Relaxed structures from a DFT study of the aqueous cleavage of the W-O bond of WO2(OH)-OWO2OH (a cluster model of WO3) by water; 3 further explicit waters, hydrolysis

They can include metastable forms and fragments. Learned potentials proposed many of the starting structures.

The reactants' complex (10 H, 11 O and 2 W atoms, singlet), relaxed in B3LYP-D4 in a continuum of water:
23
pbc="F F F"
O 0.164 -1.568 2.3
W 1.41 -0.388 1.962
O 2.171 0.056 3.458
O 2.722 -1.125 0.856
O 0.645 1.091 1.18
W 0.051 1.985 -0.497
O 0.055 3.617 0.088
O 1.548 1.826 -1.362
O -1.2 2.294 -1.937
O -2.083 -1.08 0.808
O 1.745 -1.847 -1.492
O -1.926 1.598 0.669
O -0.411 -0.177 -1.126
H 2.422 -1.49 -0.032
H -1.375 1.534 -2.515
H -2.84 -1.682 0.857
H -1.403 -1.407 1.441
H 1.515 -2.782 -1.62
H 2.303 -1.612 -2.252
H -2.7 1.958 0.207
H -2.124 0.636 0.821
H -1.054 -0.663 -0.555
H 0.365 -0.773 -1.26

The products' complex (10 H, 11 O and 2 W atoms, singlet), relaxed in B3LYP-D4 in a continuum of water:
23
pbc="F F F"
O -0.435 1.27 1.693
W 1.157 0.664 2.125
O 2.209 0.857 0.712
O 1.873 1.55 3.645
O 1.029 -1.055 2.513
W -0.922 -2.659 -0.406
O 0.476 -2.169 -1.34
O -1.463 -4.209 -0.963
O -0.464 -2.829 1.386
O 1.708 0.103 -1.677
O -0.144 1.598 -2.538
O -1.909 1.102 -0.531
O -2.31 -1.453 -0.652
H 1.912 2.522 3.683
H 0.134 -2.143 1.846
H 0.979 0.748 -2.047
H 1.261 -0.795 -1.565
H 1.944 0.423 -0.732
H -0.841 1.517 -1.838
H -2.718 1.631 -0.45
H -1.404 1.232 0.317
H -2.174 -0.443 -0.619
H 0.099 2.537 -2.562
